Relaxed structures from a DFT study of the recoil ejection of H from the surface of amorphous SiO2 with 1.4 free OH per nm²

They can include metastable forms, forms that only their symmetry keeps from distorting, and reference structures, such as a clean host or a free molecule. Many lattices were held, and may come from another functional. Learned potentials proposed many of the starting structures, and made any amorphous part.

A slab (8 H, 58 O and 29 Si atoms), relaxed in r2SCAN with the first 34 atoms held:
95
Lattice="12.0482 0 0 -0.1842 12.0409 0 0 0 24" pbc="T T F"
H 6.495 8.504 2
H 1.397 2.37 2.221
H 5.891 4.253 2.189
H 11.44 11.547 2.235
O 0.269 11.59 2.618
O 0.771 2.226 2.933
O 8.161 3.645 3.092
H 10.633 4.226 3.212
Si 6.606 3.958 3.436
Si 6.571 8.685 3.449
Si 0.771 0.764 3.654
O 7.192 10.182 3.744
H 2.94 4.14 3.884
Si 9.444 3.98 4.027
O 5.941 2.668 4.147
O 7.549 7.546 4.092
O 5.076 8.57 4.086
O 2.237 0.405 4.21
O 6.488 5.182 4.481
O 9.145 0.083 4.704
O 11.695 0.874 4.784
O 9.067 5.368 4.81
O 3.884 10.753 4.875
O 9.703 2.679 4.951
Si 7.654 6.183 4.968
Si 7.948 10.878 5
Si 3.326 0.06 5.346
Si 10.2 1.178 5.301
Si 4.285 9.267 5.312
O 8.806 9.659 5.647
O 2.967 8.441 5.835
O 6.863 11.426 6.101
O 5.329 9.28 6.562
O 2.308 11.819 6.685
Si 2.981 4.301 5.353
O 3.06 5.893 5.522
O 4.478 1.148 5.645
Si 5.341 2.506 5.635
O 4.342 3.707 6
O 1.757 3.649 6.219
O 7.392 6.408 6.554
Si 2.854 7.044 6.61
O 6.588 2.622 6.659
O 10.45 1.071 6.872
O 1.404 6.793 7.298
Si 9.116 9.522 7.279
O 9.166 3.236 7.557
O 4.089 7.128 7.671
O 10.532 10.149 7.746
Si 7.067 11.617 7.687
Si 7.727 2.515 7.776
Si 1.375 3.319 7.774
O 9.009 7.994 7.792
O 8.104 0.935 7.893
Si 10.457 2.289 7.931
O 11.816 3.142 7.883
Si 7.733 7.007 8.02
Si 5.045 8.425 7.962
O 7.963 10.34 8.087
Si 2.034 0.289 8.167
O 2.101 1.929 8.23
O 6.448 7.872 8.533
O 0.317 11.904 8.504
O 1.773 4.62 8.701
O 5.798 11.903 8.666
Si 1.202 6.161 8.787
O 4.309 9.39 9.022
Si 11.339 10.755 9.027
O 7.209 2.984 9.207
O 8.058 5.908 9.166
O 10.215 1.587 9.348
O 2.822 11.631 9.267
O 11.74 6.1 9.388
O 0.224 9.561 9.601
O 1.932 7.304 9.713
Si 3.605 10.432 10.044
Si 9.326 0.519 10.241
O 10.255 11.327 10.155
Si 6.26 0.069 10.301
O 7.694 11.702 10.358
Si 1.196 8.574 10.453
Si 7.519 2.656 10.77
Si 8.237 5.697 10.788
O 2.472 9.554 10.896
O 4.85 11.165 10.889
O 6.248 1.572 10.998
Si 11.397 6.34 10.986
O 9.785 6.133 11.136
O 8.811 1.755 11.247
O 7.819 4.178 11.303
O 0.082 7.775 11.399
H 7.21 7.588 11.452
O 7.216 6.64 11.615
O 0.095 5.248 11.926
H 11.74 4.381 12.035
